Relaxed structures from a DFT study of CO adsorbed on Si(100)-(2×1), with one Cl on each dimer atom

They can include metastable forms and reference structures, such as a clean host or a free molecule. Learned potentials proposed many of the starting structures, and made any amorphous part.

A slab (CCl8H16OSi56), relaxed in r2SCAN+rVV10 with the first 32 atoms held:
82
Lattice="10.8715 0 0 0 10.8715 0 0 0 28" pbc="T T F"
H 0.805 0.805 5.004
H 6.24 0.804 5
H 1.913 1.913 5.004
H 7.35 1.914 5
H 3.523 3.523 5.004
H 8.958 3.522 5
H 4.63 4.63 5.004
H 10.068 4.632 5
H 0.804 6.24 5
H 6.241 6.241 5.004
H 7.348 7.348 5.004
H 1.914 7.35 5
H 3.522 8.958 5
H 8.959 8.959 5.004
H 4.632 10.068 5
H 10.066 10.066 5.004
Si 0 0 5.927
Si 5.436 0 5.927
Si 2.718 2.718 5.927
Si 8.154 2.718 5.927
Si 0 5.436 5.927
Si 5.436 5.436 5.927
Si 2.718 8.154 5.927
Si 8.154 8.154 5.927
Si 4.077 1.359 7.286
Si 9.513 1.359 7.286
Si 1.359 4.077 7.286
Si 6.795 4.077 7.286
Si 4.077 6.795 7.286
Si 9.513 6.795 7.286
Si 1.359 9.513 7.286
Si 6.795 9.513 7.286
Si 8.132 0.022 8.643
Si 5.458 2.696 8.643
Si 10.85 2.74 8.643
Si 8.176 5.414 8.643
Si 2.696 5.458 8.643
Si 0.022 8.132 8.643
Si 5.414 8.176 8.643
Si 2.74 10.85 8.643
Si 1.359 1.359 9.922
Si 4.077 4.077 9.922
Si 6.795 6.795 9.922
Si 9.513 9.513 9.922
Si 6.795 1.359 10.077
Si 9.513 4.077 10.077
Si 1.359 6.795 10.077
Si 4.077 9.513 10.077
Si 0 0 11.244
Si 2.718 2.718 11.244
Si 5.436 5.436 11.244
Si 8.154 8.154 11.244
Si 5.436 0 11.474
Si 8.154 2.718 11.474
Si 0 5.436 11.473
Si 2.718 8.154 11.473
Si 9.579 1.294 12.725
Si 4.012 1.425 12.725
Si 1.425 4.011 12.724
Si 6.73 4.143 12.725
Si 4.143 6.729 12.724
Si 9.447 6.86 12.724
Si 6.861 9.447 12.725
Si 1.294 9.579 12.724
Si 2.215 0.504 13.936
Si 0.504 2.215 13.938
Si 4.932 3.222 13.938
Si 3.221 4.933 13.937
Si 7.651 5.94 13.938
Si 5.94 7.65 13.936
Si 10.369 8.657 13.937
Si 8.658 10.368 13.938
Cl 2.713 0.003 15.87
Cl 0.009 2.711 15.873
Cl 5.427 2.725 15.874
Cl 2.719 5.43 15.871
Cl 8.147 5.445 15.873
Cl 5.439 8.148 15.87
Cl 10.867 8.154 15.871
Cl 8.162 10.863 15.874
C 2.389 7.813 18.446
O 3.187 8.607 18.394

A slab (CCl8H16OSi56), relaxed in r2SCAN+rVV10 with the first 32 atoms held:
82
Lattice="10.8715 0 0 0 10.8715 0 0 0 28" pbc="T T F"
H 0.805 0.805 5.004
H 6.24 0.804 5
H 1.913 1.913 5.004
H 7.35 1.914 5
H 3.523 3.523 5.004
H 8.958 3.522 5
H 4.63 4.63 5.004
H 10.068 4.632 5
H 0.804 6.24 5
H 6.241 6.241 5.004
H 7.348 7.348 5.004
H 1.914 7.35 5
H 3.522 8.958 5
H 8.959 8.959 5.004
H 4.632 10.068 5
H 10.066 10.066 5.004
Si 0 0 5.927
Si 5.436 0 5.927
Si 2.718 2.718 5.927
Si 8.154 2.718 5.927
Si 0 5.436 5.927
Si 5.436 5.436 5.927
Si 2.718 8.154 5.927
Si 8.154 8.154 5.927
Si 4.077 1.359 7.286
Si 9.513 1.359 7.286
Si 1.359 4.077 7.286
Si 6.795 4.077 7.286
Si 4.077 6.795 7.286
Si 9.513 6.795 7.286
Si 1.359 9.513 7.286
Si 6.795 9.513 7.286
Si 8.132 0.022 8.643
Si 5.458 2.696 8.643
Si 10.85 2.74 8.643
Si 8.176 5.414 8.643
Si 2.696 5.458 8.643
Si 0.022 8.132 8.643
Si 5.414 8.176 8.643
Si 2.74 10.85 8.643
Si 1.36 1.359 9.922
Si 4.077 4.077 9.922
Si 6.795 6.795 9.922
Si 9.513 9.513 9.922
Si 6.795 1.359 10.077
Si 9.513 4.077 10.077
Si 1.359 6.795 10.077
Si 4.077 9.512 10.077
Si 0.001 0 11.244
Si 2.718 2.718 11.244
Si 5.436 5.436 11.244
Si 8.154 8.154 11.244
Si 5.436 0 11.474
Si 8.154 2.718 11.473
Si 0 5.436 11.474
Si 2.718 8.154 11.475
Si 9.578 1.293 12.724
Si 4.011 1.425 12.725
Si 1.425 4.012 12.725
Si 6.729 4.142 12.724
Si 4.142 6.729 12.726
Si 9.447 6.861 12.725
Si 6.86 9.447 12.725
Si 1.293 9.578 12.726
Si 2.214 0.504 13.938
Si 0.503 2.214 13.936
Si 4.933 3.22 13.938
Si 3.222 4.931 13.939
Si 7.65 5.939 13.936
Si 5.939 7.65 13.938
Si 10.367 8.658 13.939
Si 8.656 10.369 13.938
Cl 2.711 0.01 15.874
Cl 8.155 0.002 15.87
Cl 0.006 2.714 15.871
Cl 5.439 2.72 15.87
Cl 2.725 5.428 15.874
Cl 8.149 5.442 15.871
Cl 5.446 8.147 15.874
Cl 10.864 8.16 15.874
C 7.995 2.56 18.41
O 8.783 3.353 18.546

A slab (CCl8H16OSi56), relaxed in r2SCAN+rVV10 with the first 32 atoms held:
82
Lattice="10.8715 0 0 0 10.8715 0 0 0 28" pbc="T T F"
H 0.805 0.805 5.004
H 6.24 0.804 5
H 1.913 1.913 5.004
H 7.35 1.914 5
H 3.523 3.523 5.004
H 8.958 3.522 5
H 4.63 4.63 5.004
H 10.068 4.632 5
H 0.804 6.24 5
H 6.241 6.241 5.004
H 7.348 7.348 5.004
H 1.914 7.35 5
H 3.522 8.958 5
H 8.959 8.959 5.004
H 4.632 10.068 5
H 10.066 10.066 5.004
Si 0 0 5.927
Si 5.436 0 5.927
Si 2.718 2.718 5.927
Si 8.154 2.718 5.927
Si 0 5.436 5.927
Si 5.436 5.436 5.927
Si 2.718 8.154 5.927
Si 8.154 8.154 5.927
Si 4.077 1.359 7.286
Si 9.513 1.359 7.286
Si 1.359 4.077 7.286
Si 6.795 4.077 7.286
Si 4.077 6.795 7.286
Si 9.513 6.795 7.286
Si 1.359 9.513 7.286
Si 6.795 9.513 7.286
Si 8.132 0.022 8.643
Si 5.458 2.696 8.643
Si 10.85 2.74 8.643
Si 8.176 5.414 8.643
Si 2.696 5.458 8.643
Si 0.022 8.132 8.643
Si 5.414 8.176 8.643
Si 2.74 10.85 8.643
Si 1.359 1.359 9.922
Si 4.077 4.077 9.922
Si 6.795 6.795 9.922
Si 9.513 9.512 9.922
Si 6.795 1.359 10.077
Si 9.513 4.077 10.077
Si 1.359 6.795 10.077
Si 4.077 9.512 10.077
Si 0 -0.001 11.244
Si 2.718 2.718 11.244
Si 5.435 5.436 11.244
Si 8.154 8.153 11.244
Si 5.436 0 11.473
Si 8.154 2.718 11.473
Si 0 5.436 11.474
Si 2.718 8.153 11.474
Si 9.578 1.293 12.723
Si 4.011 1.424 12.724
Si 1.425 4.011 12.725
Si 6.729 4.142 12.723
Si 4.142 6.729 12.725
Si 9.447 6.86 12.724
Si 6.86 9.447 12.724
Si 1.293 9.578 12.725
Si 2.215 0.503 13.938
Si 0.503 2.214 13.936
Si 4.933 3.221 13.937
Si 3.222 4.931 13.938
Si 7.65 5.939 13.936
Si 5.94 7.65 13.938
Si 10.367 8.657 13.938
Si 8.657 10.368 13.937
Cl 2.71 0.008 15.873
Cl 0.002 2.711 15.87
Cl 5.432 2.718 15.871
Cl 2.725 5.426 15.874
Cl 8.148 5.437 15.87
Cl 5.444 8.145 15.873
Cl 10.862 8.16 15.873
Cl 8.154 10.867 15.87
O 8.624 3.199 18.424
C 7.832 2.399 18.453

A slab (CCl8H16OSi56), relaxed in r2SCAN+rVV10 with the first 32 atoms held:
82
Lattice="10.8715 0 0 0 10.8715 0 0 0 28" pbc="T T F"
H 0.805 0.805 5.004
H 6.24 0.804 5
H 1.913 1.913 5.004
H 7.35 1.914 5
H 3.523 3.523 5.004
H 8.958 3.522 5
H 4.63 4.63 5.004
H 10.068 4.632 5
H 0.804 6.24 5
H 6.241 6.241 5.004
H 7.348 7.348 5.004
H 1.914 7.35 5
H 3.522 8.958 5
H 8.959 8.959 5.004
H 4.632 10.068 5
H 10.066 10.066 5.004
Si 0 0 5.927
Si 5.436 0 5.927
Si 2.718 2.718 5.927
Si 8.154 2.718 5.927
Si 0 5.436 5.927
Si 5.436 5.436 5.927
Si 2.718 8.154 5.927
Si 8.154 8.154 5.927
Si 4.077 1.359 7.286
Si 9.513 1.359 7.286
Si 1.359 4.077 7.286
Si 6.795 4.077 7.286
Si 4.077 6.795 7.286
Si 9.513 6.795 7.286
Si 1.359 9.513 7.286
Si 6.795 9.513 7.286
Si 8.132 0.022 8.643
Si 5.458 2.696 8.643
Si 10.85 2.74 8.643
Si 8.176 5.414 8.643
Si 2.696 5.457 8.643
Si 0.022 8.132 8.643
Si 5.414 8.176 8.643
Si 2.74 10.85 8.643
Si 1.359 1.359 9.922
Si 4.077 4.077 9.922
Si 6.795 6.795 9.922
Si 9.513 9.513 9.922
Si 6.795 1.359 10.077
Si 9.513 4.077 10.077
Si 1.36 6.795 10.077
Si 4.077 9.513 10.077
Si 0 0 11.244
Si 2.718 2.718 11.244
Si 5.436 5.436 11.244
Si 8.154 8.154 11.243
Si 5.436 0 11.474
Si 8.154 2.718 11.473
Si 0.001 5.435 11.473
Si 2.719 8.153 11.473
Si 9.579 1.294 12.724
Si 4.012 1.425 12.725
Si 1.425 4.011 12.725
Si 6.729 4.142 12.724
Si 4.143 6.729 12.725
Si 9.448 6.86 12.723
Si 6.861 9.447 12.724
Si 1.294 9.578 12.724
Si 2.215 0.503 13.937
Si 0.504 2.215 13.938
Si 4.933 3.221 13.938
Si 3.222 4.932 13.938
Si 7.651 5.939 13.935
Si 5.94 7.65 13.937
Si 10.368 8.658 13.935
Si 8.658 10.368 13.937
Cl 2.712 0.005 15.872
Cl 0.007 2.711 15.872
Cl 5.431 2.725 15.872
Cl 2.725 5.429 15.872
Cl 8.149 5.446 15.871
Cl 5.45 8.143 15.874
Cl 10.863 8.158 15.871
Cl 8.163 10.859 15.874
O 7.912 8.454 18.463
C 8.678 7.648 18.643

A slab (CCl8H16OSi56), relaxed in r2SCAN+rVV10 with the first 32 atoms held:
82
Lattice="10.8715 0 0 0 10.8715 0 0 0 28" pbc="T T F"
H 0.805 0.805 5.004
H 6.24 0.804 5
H 1.913 1.913 5.004
H 7.35 1.914 5
H 3.523 3.523 5.004
H 8.958 3.522 5
H 4.63 4.63 5.004
H 10.068 4.632 5
H 0.804 6.24 5
H 6.241 6.241 5.004
H 7.348 7.348 5.004
H 1.914 7.35 5
H 3.522 8.958 5
H 8.959 8.959 5.004
H 4.632 10.068 5
H 10.066 10.066 5.004
Si 0 0 5.927
Si 5.436 0 5.927
Si 2.718 2.718 5.927
Si 8.154 2.718 5.927
Si 0 5.436 5.927
Si 5.436 5.436 5.927
Si 2.718 8.154 5.927
Si 8.154 8.154 5.927
Si 4.077 1.359 7.286
Si 9.513 1.359 7.286
Si 1.359 4.077 7.286
Si 6.795 4.077 7.286
Si 4.077 6.795 7.286
Si 9.513 6.795 7.286
Si 1.359 9.513 7.286
Si 6.795 9.513 7.286
Si 8.137 0.017 8.647
Si 5.464 2.69 8.639
Si 10.859 2.734 8.642
Si 8.167 5.42 8.642
Si 2.69 5.464 8.639
Si 0.017 8.137 8.647
Si 5.42 8.167 8.642
Si 2.734 10.859 8.642
Si 1.36 1.36 9.947
Si 4.077 4.077 9.9
Si 6.794 6.794 9.947
Si 9.513 9.513 9.944
Si 6.8 1.354 10.078
Si 9.512 4.077 10.052
Si 1.354 6.8 10.078
Si 4.077 9.512 10.052
Si 2.738 2.738 11.245
Si 5.416 5.416 11.246
Si -0.001 -0.001 11.279
Si 8.154 8.154 11.279
Si 8.177 2.717 11.455
Si 10.848 5.437 11.454
Si 2.717 8.177 11.455
Si 5.437 10.848 11.454
Si 4.012 1.399 12.686
Si 1.399 4.012 12.686
Si 6.754 4.14 12.688
Si 4.14 6.754 12.688
Si 9.571 1.302 12.757
Si 9.454 6.851 12.757
Si 6.851 9.454 12.757
Si 1.302 9.571 12.757
Si 2.226 0.512 13.945
Si 0.512 2.227 13.945
Si 7.642 5.927 13.945
Si 5.927 7.642 13.945
Si 5.266 2.886 13.994
Si 2.886 5.266 13.994
Si 10.361 8.664 13.962
Si 8.664 10.361 13.962
C 4.067 4.067 14.944
Cl 6.259 1.884 15.46
Cl 1.885 6.259 15.461
Cl 2.764 0.067 15.879
Cl 0.067 2.765 15.879
Cl 8.087 5.39 15.88
Cl 5.39 8.087 15.88
Cl 10.643 8.381 15.979
Cl 8.382 10.643 15.979
O 4.052 4.052 16.151
